Relaxed structures: Ac2S2Te

In Ac2S2Te, every Ac atom was replaced by Sc, Gd or Lu. Each began in the structure of Ac2S2Te, and the atoms and the lattice relaxed within its symmetry.

Ac2S2Te (P-3m1), relaxed in SOGGA (VASP):
{"group": "P-3m1", "cell": {"a": 4.829, "c": 7.831}, "sites": [["Ac", "2d", "1/3", "2/3", 0.2636], ["S", "2d", "1/3", "2/3", 0.6381], ["Te", "1a", 0, 0, 0]]}

Ac2S2Te (P-3m1), relaxed in r2SCAN (VASP):
{"group": "P-3m1", "cell": {"a": 4.901, "c": 8.069}, "sites": [["Ac", "2d", "1/3", "2/3", 0.2655], ["S", "2d", "1/3", "2/3", 0.6364], ["Te", "1a", 0, 0, 0]]}

Sc2S2Te (P-3m1), relaxed in PBEsol (VASP):
{"group": "P-3m1", "cell": {"a": 4.186, "c": 7.295}, "sites": [["S", "2d", "1/3", "2/3", 0.633], ["Sc", "2d", "1/3", "2/3", 0.2702], ["Te", "1a", 0, 0, 0]]}

Sc2S2Te (P-3m1), relaxed in SOGGA (VASP):
{"group": "P-3m1", "cell": {"a": 4.169, "c": 7.271}, "sites": [["S", "2d", "1/3", "2/3", 0.6324], ["Sc", "2d", "1/3", "2/3", 0.2694], ["Te", "1a", 0, 0, 0]]}

Gd2S2Te (P-3m1), spin-polarized, relaxed in SOGGA (VASP):
{"group": "P-3m1", "cell": {"a": 4.462, "c": 7.481}, "sites": [["Gd", "2d", "1/3", "2/3", 0.2666], ["S", "2d", "1/3", "2/3", 0.6354], ["Te", "1a", 0, 0, 0]]}

Gd2S2Te (P-3m1), spin-polarized, relaxed in r2SCAN (VASP):
{"group": "P-3m1", "cell": {"a": 4.527, "c": 7.674}, "sites": [["Gd", "2d", "1/3", "2/3", 0.2682], ["S", "2d", "1/3", "2/3", 0.6347], ["Te", "1a", 0, 0, 0]]}

Lu2S2Te (P-3m1), relaxed in PBEsol (VASP):
{"group": "P-3m1", "cell": {"a": 4.332, "c": 7.496}, "sites": [["Lu", "2d", "1/3", "2/3", 0.2677], ["S", "2d", "1/3", "2/3", 0.633], ["Te", "1a", 0, 0, 0]]}

Lu2S2Te (P-3m1), relaxed in SOGGA (VASP):
{"group": "P-3m1", "cell": {"a": 4.316, "c": 7.466}, "sites": [["Lu", "2d", "1/3", "2/3", 0.267], ["S", "2d", "1/3", "2/3", 0.6326], ["Te", "1a", 0, 0, 0]]}

Gd2S2Te (P-3m1), held on the lattice of Ac2S2Te, spin-polarized, relaxed in PBEsol (VASP):
{"group": "P-3m1", "cell": {"a": 4.845, "c": 7.887}, "sites": [["Gd", "2d", "1/3", "2/3", 0.2827], ["S", "2d", "1/3", "2/3", 0.6357], ["Te", "1a", 0, 0, 0]]}

Gd2S2Te (P-3m1), held on the lattice of Ac2S2Te, spin-polarized, relaxed in SOGGA (VASP):
{"group": "P-3m1", "cell": {"a": 4.83, "c": 7.83}, "sites": [["Gd", "2d", "1/3", "2/3", 0.2819], ["S", "2d", "1/3", "2/3", 0.6363], ["Te", "1a", 0, 0, 0]]}

Gd2S2Te (P-3m1), held on the lattice of Ac2S2Te, spin-polarized, relaxed in r2SCAN (VASP):
{"group": "P-3m1", "cell": {"a": 4.901, "c": 8.069}, "sites": [["Gd", "2d", "1/3", "2/3", 0.2837], ["S", "2d", "1/3", "2/3", 0.6331], ["Te", "1a", 0, 0, 0]]}
